Relaxed structures from a DFT study of an O vacancy near the interface of amorphous SiO2 on amorphous InGaZnO4 (model 2)

They can include metastable forms and reference structures, such as a clean host or a free molecule. Learned potentials proposed many of the starting structures, and made any amorphous part.

A reaction's end (Ga20H2In20O149Si35Zn20), relaxed in r2SCAN:
246
Lattice="11 0 0 0 11 0 0 0 26.7144" pbc="T T T"
O 6.968 1.409 0.11
In 8.352 5.735 0.056
In 0.009 9.041 0.112
O 3.544 9.082 0.148
Zn 9.008 1.154 0.232
O 7.245 3.899 0.48
Zn 10.702 3.525 0.622
O 6.683 6.874 0.741
O 6.814 9.46 0.913
Zn 5.896 0.142 0.976
O 9.742 10.559 1.006
Ga 2.555 10.542 1.117
Zn 2.682 7.584 1.246
O 9.763 7.845 1.359
Zn 2.333 2.571 1.725
O 3.956 6.25 1.696
O 4.237 0.059 1.807
O 9.516 2.409 1.783
O 1.469 9.187 1.824
O 0.992 4.091 2.022
O 9.042 5.329 2.071
O 1.623 0.863 2.166
In 8.495 9.239 2.293
Zn 10.703 6.535 2.359
Zn 10.553 0.744 2.452
In 7.873 3.437 2.571
In 5.712 6.669 2.606
O 1.484 6.84 2.946
O 3.521 3.34 2.959
In 2.832 5.256 3.196
O 6.588 2.002 3.358
O 7.46 7.64 3.464
Ga 4.562 10.266 3.474
O 6.735 5.064 3.639
Ga 1.626 8.591 3.646
O 8.928 10.836 3.551
O 3.534 8.758 3.717
In 0.051 3.62 3.811
Ga 8.478 5.979 3.828
O 6.363 10.191 3.762
Zn 4.803 2.402 4.009
Zn 1.909 0.836 4.266
O 0.152 1.646 4.252
Ga 7.349 0.679 4.438
O 9.126 4.068 4.394
O 4.429 6.262 4.424
O 10.062 6.714 4.42
O 3.852 0.633 4.492
O 0.908 10.018 4.618
O 1.534 4.647 5.083
Zn 6.876 8.684 5.121
Zn 10.077 0.102 5.156
Ga 5.721 5.142 5.332
Ga 3.712 7.723 5.463
O 1.785 7.782 5.547
O 4.556 3.645 5.59
O 8.623 1.353 5.656
O 5.026 9.019 5.973
Ga 2.758 3.622 6.133
In 0.238 6.337 6.121
O 6.641 6.732 6.126
O 8.304 9.572 6.097
O 6.17 0.968 6.228
O 2.352 1.804 6.278
In 9.024 3.255 6.412
O 7.03 4.226 6.409
In 4.294 0.083 6.508
Ga 1.077 9.484 6.462
O 10.974 10.974 6.933
O 3.971 6.679 7.035
O 9.541 5.312 7.124
Zn 7.854 0.393 7.29
Zn 6.144 2.687 7.266
Ga 7.724 5.795 7.326
O 2.682 9.888 7.253
Ga 0.88 1.489 7.41
O 10.881 3.027 7.413
O 10.856 8.317 7.433
Zn 5.567 7.747 7.494
Ga 9.037 8.837 7.577
O 2.802 4.116 7.895
O 8.034 2.277 8.13
O 1.06 6.097 8.178
Ga 2.965 5.954 8.363
O 8.189 7.403 8.359
O 4.417 0.62 8.578
Zn 10.992 4.508 8.67
O 8.361 10.128 8.781
Zn 3.335 2.501 8.857
O 5.399 3.062 9.003
O 1.657 1.437 9.082
O 7.184 5.241 9.072
O 5.412 8.733 9.059
Ga 0.653 7.814 9.215
In 3.535 9.709 9.156
O 2.567 7.744 9.541
Ga 8.59 2.707 9.808
O 4.162 5.752 9.81
Ga 8.705 6.175 9.817
Ga 5.647 4.641 9.923
O 0.5 9.58 10.003
Zn 9.83 10.576 10.002
O 9.948 1.51 10.162
O 9.486 4.387 10.152
O 10.321 7.074 10.231
In 7.032 8.948 10.299
In 5.267 1.336 10.422
Ga 0.68 2.002 10.507
O 3.679 2.636 10.838
O 1.034 3.82 10.826
O 3.497 10.598 11.038
O 7.348 2.162 11.099
Ga 3.699 7.085 11.123
O 7.876 7.122 11.182
O 6.099 10.627 11.319
O 8.733 9.741 11.512
Ga 2.735 3.916 11.645
In 1.567 10.125 11.706
O 5.901 4.737 11.758
Zn 10.573 4.676 11.917
O 5.301 7.863 11.866
O 0.898 1.106 12.082
O 2.983 5.686 12.228
In 9.659 7.95 12.243
O 2.707 8.274 12.266
In 7.659 0.411 12.424
Zn 6.926 3.388 12.68
In 4.402 9.657 12.738
O 10.777 6.306 12.849
In 6.684 6.413 12.776
Zn 1.476 7.033 13.147
O 0.303 9.084 13.259
O 2.604 3.406 13.415
O 6.208 1.817 13.484
O 8.08 4.733 13.546
O 10.348 3.472 13.614
O 9.013 0.72 13.846
O 8.162 7.574 13.828
O 2.445 10.524 13.759
In 0.957 2.096 13.876
In 3.485 5.06 14.248
O 5.58 10.463 14.207
O 5.283 6.211 14.428
Si 1.154 9.859 14.441
Si 9.181 4.096 14.588
Si 5.621 0.982 14.757
O 0.183 0.049 15.008
O 2.172 6.469 15.042
Si 9.54 10.972 15.145
O 4.174 1.564 15.218
O 8.96 9.489 15.323
O 8.311 3.015 15.434
Si 8.161 8.1 15.356
O 1.639 2.461 15.723
Si 5.308 7.213 15.74
O 4.021 8.19 15.7
O 1.487 8.891 15.675
O 9.856 5.007 15.776
O 6.597 8.145 15.803
O 6.609 1.135 16.049
Si 2.502 7.707 16.049
Si 3.164 2.415 16.128
O 3.852 3.997 16.171
O 9.2 0.774 16.498
Si 7.995 1.845 16.496
O 8.848 7.219 16.506
O 5.132 6.195 16.988
Si 9.382 5.827 17.101
H 0.037 8.804 17.183
Si 4.651 4.726 17.444
O 2.393 7.402 17.62
O 3.183 1.934 17.655
H 10.507 8.961 17.671
O 5.903 3.828 17.833
O 8.2 5.057 17.896
O 7.987 2.41 18.011
O 10.514 6.16 18.208
O 0.718 0.84 18.473
Si 7.379 3.813 18.507
O 3.665 4.832 18.692
Si 2.083 1.718 18.808
Si 2.158 7.715 19.209
O 1.519 3.133 19.341
O 9.876 9.911 19.405
O 2.467 9.282 19.512
Si 10.811 0.229 19.678
Si 0.093 6.628 19.667
O 2.995 0.891 19.87
O 7.303 3.874 20.114
O 3.288 6.967 20.107
Si 3.79 5.446 20.197
O 9.817 1.266 20.444
O 0.373 5.234 20.504
O 10.051 7.573 20.533
Si 2.454 10.529 20.554
Si 1.372 3.966 20.719
O 5.301 5.439 20.706
Si 9.411 9.053 20.74
O 0.9 10.821 20.828
O 2.829 4.555 21.137
O 7.812 8.993 21.076
Si 6.471 4.528 21.345
O 0.953 2.876 21.83
Si 9.348 0.672 21.895
O 3.217 10.308 21.93
O 7.733 0.527 21.988
O 9.845 10.079 21.974
O 5.781 3.365 22.227
O 7.408 5.494 22.203
O 5.683 9.816 22.342
Si 7.274 9.972 22.296
O 9.979 1.615 23.039
Si 4.409 10.577 22.971
O 4.823 1.12 23.2
Si 0.444 2.296 23.237
O 9.653 4.972 23.405
O 8.862 7.389 23.398
Si 5.248 2.633 23.549
Si 8.29 5.864 23.503
O 7.845 9.698 23.796
O 1.355 1.215 24.05
O 3.897 3.326 24.17
O 0.53 3.515 24.282
O 0.947 6.048 24.294
Si 8.894 8.633 24.437
O 3.926 9.962 24.38
Si 10.801 4.921 24.52
O 6.407 2.759 24.695
O 3.224 7.391 24.805
O 7.538 5.59 24.876
O 10.322 9.155 24.891
Si 2.074 6.406 25.402
Si 4.019 8.695 25.375
O 5.6 8.337 25.456
Si 1.193 1.276 25.678
Si 3.448 3.527 25.708
O 8.179 8.102 25.828
O 2.776 4.983 25.901
O 10.23 4.938 26.059
O 10.772 1.843 26.207
O 2.361 2.382 26.271
Si 6.353 2.867 26.321
O 1.536 10.821 26.283
O 4.757 3.171 26.641
O 1.323 7.164 26.614
Si 6.743 8.228 26.563

A reaction's end (Ga20H2In20O149Si35Zn20), relaxed in r2SCAN:
246
Lattice="11 0 0 0 11 0 0 0 26.7144" pbc="T T T"
O 6.996 1.439 0.112
In 8.421 5.754 0.093
In 0.018 9.007 0.085
O 3.538 9.03 0.124
Zn 9.034 1.141 0.232
Zn 10.738 3.495 0.625
O 7.258 3.94 0.554
O 6.753 6.896 0.762
O 6.803 9.471 0.892
Zn 5.91 0.167 0.96
O 9.756 10.527 0.991
Ga 2.571 10.491 1.117
Zn 2.681 7.533 1.22
O 9.75 7.795 1.308
Zn 2.368 2.526 1.735
O 3.977 6.219 1.682
O 4.253 0.022 1.792
O 9.541 2.386 1.787
O 1.469 9.141 1.812
O 1.032 4.048 2.02
O 9.1 5.308 2.098
O 1.643 0.821 2.166
In 8.493 9.217 2.264
Zn 10.573 0.71 2.448
Zn 10.719 6.54 2.367
In 7.905 3.42 2.595
In 5.733 6.647 2.592
O 1.502 6.811 2.942
O 3.551 3.311 2.963
In 2.852 5.226 3.185
O 6.608 1.981 3.357
O 7.479 7.629 3.46
Ga 4.578 10.247 3.469
O 8.945 10.806 3.537
O 6.761 5.055 3.643
Ga 1.64 8.567 3.641
O 3.544 8.741 3.709
In 0.07 3.597 3.803
Ga 8.5 5.972 3.835
O 6.377 10.171 3.76
Zn 4.827 2.378 4.026
O 0.166 1.623 4.246
Zn 1.923 0.811 4.267
Ga 7.369 0.652 4.427
O 9.152 4.057 4.405
O 4.442 6.246 4.414
O 10.074 6.725 4.428
O 3.866 0.612 4.49
O 0.92 9.996 4.612
O 1.546 4.631 5.075
Zn 6.888 8.666 5.12
Zn 10.085 0.084 5.15
Ga 5.733 5.133 5.328
Ga 3.723 7.706 5.455
O 1.795 7.766 5.546
O 8.631 1.337 5.648
O 4.569 3.634 5.596
O 5.031 9.006 5.967
Ga 2.767 3.607 6.127
In 0.246 6.326 6.125
O 6.643 6.728 6.123
O 8.311 9.566 6.094
O 6.17 0.961 6.233
O 2.361 1.79 6.276
In 9.029 3.241 6.412
O 7.039 4.22 6.406
In 4.301 0.066 6.514
Ga 1.088 9.472 6.459
O 10.984 10.964 6.926
O 3.974 6.668 7.032
O 9.546 5.304 7.121
Zn 7.849 0.388 7.286
Zn 6.135 2.687 7.264
Ga 7.729 5.79 7.32
O 2.686 9.879 7.26
Ga 0.885 1.481 7.406
O 10.883 3.017 7.414
O 10.865 8.318 7.443
Zn 5.563 7.744 7.496
Ga 9.045 8.837 7.575
O 2.791 4.109 7.886
O 8.027 2.275 8.123
O 1.057 6.097 8.186
O 8.193 7.401 8.349
Ga 2.956 5.945 8.352
O 4.407 0.62 8.588
Zn 10.992 4.503 8.672
O 8.362 10.126 8.779
Zn 3.323 2.505 8.863
O 5.377 3.065 8.996
O 1.651 1.432 9.085
O 7.164 5.252 9.064
O 5.403 8.744 9.053
Ga 0.646 7.822 9.23
In 3.522 9.72 9.176
O 2.555 7.763 9.553
Ga 8.576 2.715 9.8
O 4.129 5.755 9.809
Ga 8.69 6.184 9.813
Ga 5.62 4.652 9.904
O 0.487 9.581 10.04
Zn 9.825 10.584 10.006
O 9.469 4.396 10.14
O 9.934 1.519 10.159
O 10.309 7.075 10.236
In 7.022 8.966 10.292
In 5.242 1.339 10.435
Ga 0.668 2.007 10.502
O 1.018 3.829 10.809
O 3.661 2.651 10.851
O 7.326 2.168 11.08
Ga 3.664 7.097 11.125
O 3.48 10.61 11.062
O 7.858 7.141 11.174
O 6.088 10.629 11.32
O 8.726 9.755 11.515
Ga 2.711 3.934 11.652
O 5.858 4.758 11.734
In 1.55 10.137 11.746
Zn 10.563 4.699 11.898
O 5.27 7.87 11.863
O 0.874 1.119 12.084
O 2.944 5.71 12.227
In 9.639 7.961 12.245
O 2.682 8.293 12.286
In 7.647 0.429 12.409
Zn 6.859 3.397 12.644
In 6.662 6.426 12.759
In 4.38 9.651 12.758
O 10.759 6.317 12.852
Zn 1.425 7.101 13.197
O 0.28 9.072 13.329
O 6.173 1.817 13.447
O 2.528 3.461 13.428
O 8.033 4.753 13.471
O 10.287 3.477 13.577
O 8.981 0.762 13.842
O 8.148 7.604 13.831
O 2.393 10.542 13.793
In 0.9 2.12 13.871
O 5.531 10.484 14.222
In 3.414 5.13 14.25
O 5.272 6.207 14.407
Si 9.101 4.098 14.526
Si 1.106 9.895 14.499
Si 5.57 1.014 14.733
O 0.125 0.092 15.027
O 2.147 6.564 15.108
Si 9.483 0.034 15.16
O 4.131 1.645 15.153
O 8.898 9.556 15.346
O 8.2 3.035 15.362
Si 8.167 8.131 15.36
O 4.048 8.265 15.545
O 1.578 2.454 15.726
O 9.741 5.006 15.722
Si 5.292 7.231 15.698
O 6.613 8.106 15.837
O 1.453 8.981 15.779
O 6.534 1.172 16.043
Si 3.115 2.459 16.087
Si 2.55 7.838 16.051
O 3.73 4.067 16.155
O 9.133 0.858 16.501
Si 7.909 1.909 16.478
O 8.948 7.294 16.49
Si 9.224 5.807 17.034
O 5.028 6.239 16.952
Si 4.492 4.801 17.448
O 3.202 1.982 17.613
O 2.671 7.645 17.641
O 7.887 5.163 17.686
O 5.684 3.845 17.891
O 7.869 2.532 17.97
O 10.28 5.884 18.242
O 0.888 0.696 18.389
Si 7.199 3.915 18.453
O 3.496 4.985 18.678
Si 2.088 1.772 18.751
O 1.381 3.142 19.229
Si 2.623 8.209 19.168
O 10.067 9.678 19.293
H 1.228 8.463 19.445
O 3.385 9.621 19.473
H 1.199 6.446 19.568
Si 0.038 10.974 19.581
Si 10.805 6.144 19.749
O 3.021 1.209 19.952
O 7.214 4.062 20.058
Si 3.597 5.545 20.206
O 3.321 7.132 20.157
O 10.082 1.054 20.344
O 10.009 7.35 20.513
Si 2.792 10.723 20.523
O 10.852 4.762 20.625
Si 9.503 8.888 20.641
O 1.195 10.511 20.634
Si 1.188 3.824 20.686
O 5.067 5.349 20.814
O 7.898 8.909 20.978
O 2.488 4.734 21.05
Si 6.364 4.556 21.358
O 7.89 0.428 21.785
Si 9.512 0.507 21.769
O 1.105 2.645 21.783
O 10.003 9.914 21.849
O 3.378 10.652 21.994
O 5.837 3.288 22.22
Si 7.368 9.918 22.176
O 7.269 5.524 22.263
O 5.772 9.794 22.278
O 10.075 1.444 22.951
Si 4.586 10.597 23.031
Si 0.506 2.174 23.196
O 5.152 1.05 23.441
O 9.562 4.927 23.413
O 8.852 7.363 23.383
Si 8.23 5.862 23.528
Si 5.382 2.631 23.61
O 7.951 9.716 23.684
O 1.416 1.16 24.077
O 3.967 3.252 24.171
O 0.482 3.452 24.165
O 0.914 5.976 24.273
O 3.999 9.883 24.347
Si 8.93 8.629 24.394
Si 10.759 4.848 24.474
O 6.519 2.919 24.741
O 3.198 7.345 24.777
O 7.534 5.653 24.942
O 10.375 9.107 24.85
Si 2.051 6.348 25.368
Si 4.026 8.626 25.357
O 5.597 8.241 25.459
Si 1.226 1.238 25.693
Si 3.482 3.485 25.697
O 8.187 8.187 25.795
O 2.78 4.931 25.852
O 10.23 4.854 26.032
O 10.806 1.819 26.204
O 2.398 2.343 26.273
O 1.548 10.779 26.295
Si 6.397 2.918 26.362
Si 6.761 8.228 26.548
O 1.316 7.1 26.597
O 4.785 3.165 26.652

A reaction's end (Ga20H2In20O149Si35Zn20), relaxed in HSE06:
246
Lattice="11 0 0 0 11 0 0 0 26.7144" pbc="T T T"
In 8.308 5.657 0.019
O 6.936 1.368 0.082
In 0.018 9.046 0.117
O 3.556 9.096 0.118
Zn 8.995 1.138 0.202
O 7.225 3.851 0.47
Zn 10.678 3.519 0.625
O 6.698 6.841 0.73
Zn 5.874 0.07 0.919
O 6.834 9.418 0.914
O 9.748 10.561 0.994
Ga 2.557 10.56 1.112
Zn 2.709 7.601 1.23
O 9.816 7.883 1.402
O 9.472 2.391 1.74
Zn 2.311 2.608 1.729
O 3.986 6.281 1.719
O 4.242 0.039 1.807
O 1.496 9.195 1.814
O 0.948 4.101 2.035
O 9.022 5.328 2.035
O 1.635 0.882 2.157
Zn 10.733 6.51 2.33
In 8.522 9.242 2.288
Zn 10.548 0.771 2.431
In 7.882 3.432 2.576
In 5.745 6.671 2.606
O 1.51 6.85 2.943
O 3.497 3.372 2.971
In 2.868 5.296 3.215
O 6.593 2.033 3.388
O 7.474 7.646 3.458
Ga 4.561 10.286 3.488
O 8.923 10.836 3.542
O 6.752 5.077 3.642
Ga 1.64 8.602 3.639
O 3.536 8.781 3.739
Ga 8.496 5.981 3.793
O 6.355 10.205 3.78
In 0.084 3.645 3.855
Zn 4.792 2.424 4.012
O 0.151 1.664 4.224
Zn 1.906 0.84 4.261
Ga 7.353 0.684 4.426
O 9.139 4.056 4.367
O 4.448 6.287 4.43
O 10.087 6.673 4.396
O 3.854 0.646 4.509
O 0.917 10.023 4.612
Zn 10.083 0.124 5.144
O 1.546 4.673 5.094
Zn 6.881 8.694 5.123
Ga 5.737 5.159 5.331
Ga 3.716 7.742 5.47
O 1.785 7.8 5.546
O 8.614 1.354 5.649
O 4.559 3.683 5.583
O 5.03 9.03 5.985
Ga 2.772 3.65 6.144
In 0.248 6.367 6.111
O 6.635 6.733 6.141
O 8.307 9.574 6.108
O 6.164 0.978 6.255
O 2.344 1.845 6.274
In 9.006 3.255 6.386
O 7.041 4.234 6.41
In 4.307 0.085 6.522
Ga 1.09 9.506 6.46
O 10.997 -0.001 6.914
O 3.949 6.71 7.045
O 9.543 5.323 7.087
Zn 7.853 0.393 7.287
Zn 6.158 2.7 7.283
Ga 7.732 5.801 7.326
O 2.692 9.904 7.264
Ga 0.879 1.521 7.403
O 10.856 3.039 7.375
O 10.865 8.345 7.436
Zn 5.555 7.753 7.503
Ga 9.043 8.843 7.582
O 2.815 4.144 7.9
O 8.045 2.287 8.132
O 1.044 6.112 8.168
O 8.208 7.4 8.346
Ga 2.951 5.979 8.373
O 4.405 0.63 8.594
Zn 10.918 4.547 8.6
O 8.363 10.125 8.787
Zn 3.321 2.53 8.881
O 5.402 3.081 9.016
O 1.634 1.491 9.082
O 7.173 5.269 9.07
O 5.417 8.749 9.069
Ga 0.641 7.831 9.222
In 3.542 9.711 9.165
O 2.55 7.751 9.546
Ga 8.593 2.713 9.81
O 4.157 5.775 9.817
Ga 8.687 6.201 9.825
Ga 5.641 4.667 9.926
O 0.487 9.589 10.027
Zn 9.818 10.585 10.022
O 9.481 4.404 10.132
O 9.944 1.52 10.182
O 10.299 7.1 10.231
In 7.025 8.981 10.304
In 5.277 1.36 10.408
Ga 0.672 2.007 10.531
O 3.699 2.649 10.856
O 1.035 3.799 10.904
O 3.471 10.571 11.043
O 7.351 2.171 11.103
Ga 3.679 7.081 11.143
O 7.851 7.151 11.184
O 6.09 10.656 11.304
O 8.709 9.751 11.524
Ga 2.736 3.901 11.687
In 1.554 10.117 11.722
O 5.921 4.76 11.755
Zn 10.567 4.68 11.926
O 5.273 7.87 11.889
O 0.902 1.102 12.102
O 2.988 5.673 12.249
In 9.633 7.961 12.248
O 2.684 8.266 12.272
In 7.635 0.423 12.427
Zn 6.916 3.398 12.687
In 4.374 9.656 12.736
O 10.752 6.324 12.832
In 6.662 6.433 12.78
Zn 1.449 7.042 13.168
O 0.29 9.076 13.272
O 6.206 1.818 13.49
O 2.615 3.411 13.457
O 10.338 3.462 13.629
O 8.07 4.721 13.579
O 8.139 7.572 13.833
O 2.427 10.507 13.766
O 8.968 0.674 13.868
In 0.955 2.109 13.882
O 5.548 10.471 14.189
In 3.472 5.077 14.271
O 5.27 6.216 14.439
Si 1.136 9.855 14.451
Si 9.172 4.077 14.606
Si 5.61 0.981 14.752
O 0.159 0.039 15.009
O 2.162 6.482 15.049
O 4.174 1.576 15.218
Si 9.521 10.942 15.159
O 8.968 9.451 15.347
Si 8.148 8.079 15.367
O 8.317 2.988 15.453
O 1.637 2.436 15.729
O 4.014 8.188 15.717
O 1.478 8.896 15.688
O 9.856 4.981 15.791
Si 5.298 7.212 15.752
O 6.586 8.143 15.814
O 6.597 1.115 16.044
Si 3.161 2.415 16.129
Si 2.494 7.716 16.058
O 3.834 4.002 16.182
O 9.176 0.737 16.513
Si 7.981 1.816 16.502
O 8.815 7.176 16.506
O 5.123 6.19 16.994
Si 9.377 5.801 17.11
H 10.994 8.733 17.175
Si 4.649 4.721 17.448
O 2.385 7.393 17.622
O 3.192 1.931 17.653
H 10.498 8.95 17.677
O 5.906 3.825 17.808
O 8.216 5.02 17.916
O 7.96 2.377 18.016
O 10.508 6.157 18.207
O 0.738 0.835 18.478
Si 7.369 3.787 18.504
O 3.686 4.827 18.71
Si 2.103 1.707 18.81
Si 2.157 7.704 19.209
O 1.546 3.118 19.354
O 9.912 9.902 19.4
O 2.457 9.27 19.507
Si 10.835 0.223 19.68
Si 0.097 6.616 19.661
O 3.021 0.868 19.855
O 7.271 3.853 20.105
O 3.291 6.967 20.106
Si 3.794 5.451 20.208
O 9.831 1.254 20.436
O 0.374 5.219 20.488
O 10.07 7.569 20.529
Si 2.47 10.516 20.544
Si 1.38 3.963 20.718
O 5.298 5.447 20.731
Si 9.435 9.049 20.728
O 0.924 10.829 20.831
O 2.825 4.567 21.143
O 7.838 8.99 21.059
Si 6.468 4.521 21.342
O 0.957 2.883 21.833
Si 9.367 0.663 21.885
O 3.246 10.282 21.909
O 7.756 0.514 21.983
O 9.864 10.073 21.961
O 5.782 3.364 22.229
O 7.43 5.478 22.177
O 5.714 9.809 22.321
Si 7.304 9.96 22.284
Si 4.436 10.56 22.945
O 9.99 1.609 23.027
O 4.83 1.107 23.173
Si 0.447 2.298 23.234
O 9.66 4.967 23.4
O 8.867 7.373 23.391
Si 5.245 2.617 23.536
Si 8.296 5.851 23.483
O 7.869 9.68 23.783
O 1.356 1.221 24.047
O 3.894 3.302 24.156
O 0.525 3.513 24.28
O 0.95 6.039 24.298
Si 8.906 8.61 24.434
O 3.965 9.944 24.353
Si 10.801 4.918 24.518
O 6.396 2.734 24.686
O 7.525 5.57 24.84
O 3.234 7.388 24.786
O 10.329 9.126 24.901
Si 2.088 6.404 25.389
Si 4.036 8.685 25.356
O 5.611 8.314 25.462
Si 1.192 1.288 25.673
Si 3.447 3.521 25.688
O 8.19 8.073 25.82
O 2.803 4.987 25.878
O 10.214 4.934 26.048
O 10.77 1.843 26.196
O 2.349 2.401 26.263
Si 6.333 2.826 26.309
O 1.544 10.839 26.279
O 4.746 3.151 26.624
O 1.35 7.161 26.605
Si 6.761 8.194 26.558

A reaction's end (Ga20H2In20O149Si35Zn20), relaxed in HSE06:
246
Lattice="11 0 0 0 11 0 0 0 26.7144" pbc="T T T"
O 6.959 1.392 0.086
In 8.364 5.657 0.051
In 0.023 9.016 0.09
O 3.545 9.045 0.09
Zn 9.018 1.127 0.2
O 7.231 3.884 0.549
Zn 10.717 3.489 0.628
O 6.771 6.857 0.751
Zn 5.887 0.088 0.906
O 6.823 9.423 0.895
O 9.758 10.536 0.978
Ga 2.571 10.508 1.111
Zn 2.704 7.55 1.202
O 9.803 7.847 1.359
O 9.497 2.371 1.743
Zn 2.348 2.561 1.738
O 4.004 6.252 1.705
O 4.255 -0.001 1.793
O 1.496 9.149 1.803
O 0.99 4.055 2.032
O 9.078 5.312 2.058
O 1.653 0.84 2.156
Zn 10.743 6.519 2.338
In 8.52 9.223 2.263
Zn 10.566 0.739 2.426
In 7.913 3.414 2.602
In 5.763 6.651 2.593
O 1.525 6.82 2.939
O 3.529 3.344 2.973
In 2.885 5.265 3.202
O 6.611 2.013 3.39
O 7.488 7.636 3.454
Ga 4.573 10.265 3.484
O 8.938 10.81 3.529
O 6.777 5.069 3.644
Ga 1.652 8.576 3.635
O 3.545 8.762 3.733
In 0.103 3.621 3.846
Ga 8.514 5.977 3.799
O 6.367 10.186 3.778
Zn 4.814 2.401 4.03
O 0.164 1.639 4.218
Zn 1.917 0.813 4.262
Ga 7.372 0.658 4.416
O 9.165 4.045 4.376
O 4.459 6.27 4.42
O 10.094 6.687 4.406
O 3.866 0.625 4.508
O 0.926 10 4.607
Zn 10.09 0.105 5.14
O 1.557 4.657 5.085
Zn 6.891 8.676 5.123
Ga 5.748 5.15 5.327
Ga 3.725 7.724 5.462
O 1.792 7.783 5.545
O 8.62 1.338 5.644
O 4.571 3.67 5.59
O 5.034 9.018 5.979
Ga 2.779 3.635 6.138
In 0.253 6.355 6.114
O 6.636 6.728 6.139
O 8.313 9.568 6.104
O 6.161 0.971 6.263
O 2.35 1.83 6.271
In 9.011 3.243 6.387
O 7.049 4.226 6.405
In 4.311 0.069 6.529
Ga 1.099 9.493 6.458
O 0.006 10.989 6.908
O 3.95 6.699 7.043
O 9.547 5.316 7.085
Zn 7.847 0.389 7.285
Zn 6.148 2.699 7.282
Ga 7.735 5.795 7.32
O 2.695 9.894 7.269
Ga 0.883 1.512 7.4
O 10.859 3.03 7.377
O 10.872 8.346 7.448
Zn 5.55 7.749 7.505
Ga 9.049 8.843 7.58
O 2.802 4.137 7.891
O 8.038 2.286 8.125
O 1.041 6.113 8.175
O 8.21 7.398 8.336
Ga 2.941 5.97 8.364
O 4.392 0.629 8.603
Zn 10.918 4.542 8.603
O 8.363 10.123 8.784
Zn 3.309 2.534 8.888
O 5.38 3.083 9.01
O 1.627 1.485 9.085
O 7.153 5.279 9.062
O 5.409 8.759 9.062
Ga 0.633 7.839 9.238
In 3.53 9.719 9.183
O 2.538 7.769 9.559
Ga 8.58 2.721 9.803
O 4.124 5.778 9.815
Ga 8.671 6.209 9.822
Ga 5.614 4.677 9.907
Zn 9.812 10.592 10.025
O 9.464 4.413 10.121
O 0.474 9.59 10.062
O 9.93 1.529 10.18
O 10.287 7.101 10.237
In 7.014 8.996 10.298
In 5.25 1.361 10.42
Ga 0.66 2.013 10.527
O 3.68 2.663 10.87
O 1.02 3.811 10.885
O 7.329 2.179 11.084
Ga 3.643 7.093 11.146
O 3.456 10.581 11.065
O 7.833 7.166 11.177
O 6.08 10.658 11.302
O 8.701 9.764 11.526
Ga 2.713 3.918 11.694
O 5.877 4.78 11.732
In 1.536 10.132 11.759
Zn 10.559 4.705 11.906
O 5.242 7.876 11.884
O 0.879 1.117 12.104
O 2.953 5.696 12.248
In 9.612 7.972 12.25
O 2.658 8.282 12.294
In 7.625 0.441 12.412
Zn 6.85 3.407 12.65
O 10.734 6.336 12.838
In 6.641 6.443 12.765
In 4.351 9.648 12.756
Zn 1.395 7.113 13.224
O 0.265 9.069 13.336
O 6.171 1.819 13.454
O 2.54 3.466 13.47
O 8.016 4.743 13.508
O 10.274 3.467 13.589
O 8.123 7.605 13.836
O 2.378 10.524 13.798
O 8.937 0.717 13.863
In 0.898 2.136 13.879
O 5.5 10.49 14.201
In 3.403 5.148 14.272
O 5.254 6.221 14.419
Si 9.091 4.08 14.544
Si 1.089 9.893 14.505
Si 5.56 1.01 14.728
O 0.106 0.086 15.025
O 2.137 6.573 15.118
Si 9.469 0.004 15.172
O 4.131 1.65 15.155
O 8.21 3.009 15.384
Si 8.15 8.115 15.37
O 8.914 9.518 15.369
O 4.034 8.263 15.582
O 1.58 2.437 15.73
O 9.743 4.984 15.733
Si 5.279 7.234 15.715
O 6.597 8.114 15.844
O 1.44 8.982 15.784
O 6.526 1.148 16.036
Si 3.115 2.461 16.087
Si 2.533 7.842 16.068
O 3.725 4.069 16.161
O 9.114 0.819 16.515
Si 7.898 1.876 16.483
O 8.908 7.254 16.492
Si 9.224 5.782 17.041
O 5.028 6.233 16.961
Si 4.497 4.794 17.451
O 3.21 1.985 17.611
O 7.912 5.119 17.712
O 2.631 7.639 17.655
O 5.689 3.838 17.881
O 7.846 2.488 17.978
O 10.292 5.893 18.232
O 0.905 0.7 18.387
Si 7.197 3.878 18.457
O 3.512 4.978 18.686
Si 2.106 1.77 18.751
O 1.403 3.136 19.236
Si 2.628 8.199 19.181
O 10.092 9.678 19.276
H 1.222 6.438 19.543
H 1.244 8.448 19.513
O 3.394 9.613 19.452
Si 0.056 10.974 19.572
Si 10.825 6.146 19.733
O 3.043 1.198 19.942
O 7.204 4.022 20.059
Si 3.611 5.543 20.209
O 3.351 7.129 20.156
O 10.096 1.049 20.329
O 10.04 7.356 20.498
Si 2.809 10.713 20.505
O 10.868 4.767 20.608
Si 9.528 8.889 20.62
O 1.213 10.513 20.621
Si 1.201 3.83 20.683
O 5.076 5.338 20.818
O 7.926 8.904 20.956
O 2.494 4.743 21.051
Si 6.369 4.54 21.353
O 7.91 0.416 21.774
Si 9.528 0.503 21.752
O 1.111 2.659 21.785
O 10.022 9.914 21.828
O 3.402 10.621 21.97
O 5.842 3.283 22.223
O 7.286 5.514 22.233
Si 7.398 9.905 22.159
O 5.804 9.786 22.256
O 10.084 1.442 22.931
Si 4.611 10.576 23.002
Si 0.507 2.177 23.188
O 5.153 1.036 23.413
O 9.567 4.921 23.405
O 8.859 7.346 23.377
Si 8.233 5.849 23.504
Si 5.377 2.613 23.599
O 7.977 9.698 23.668
O 1.412 1.164 24.07
O 3.963 3.23 24.157
O 0.474 3.448 24.162
O 0.915 5.966 24.277
O 4.04 9.857 24.317
Si 8.941 8.607 24.389
Si 10.757 4.844 24.471
O 6.506 2.889 24.737
O 3.206 7.339 24.759
O 7.513 5.63 24.901
O 10.379 9.081 24.86
Si 4.04 8.613 25.338
Si 2.062 6.345 25.357
O 5.605 8.214 25.47
Si 1.22 1.248 25.684
Si 3.478 3.478 25.677
O 2.803 4.933 25.83
O 8.197 8.157 25.784
O 10.212 4.848 26.02
O 10.8 1.82 26.19
O 2.382 2.359 26.26
O 1.55 10.796 26.29
Si 6.37 2.869 26.354
Si 6.78 8.189 26.543
O 4.768 3.14 26.637
O 1.339 7.096 26.588
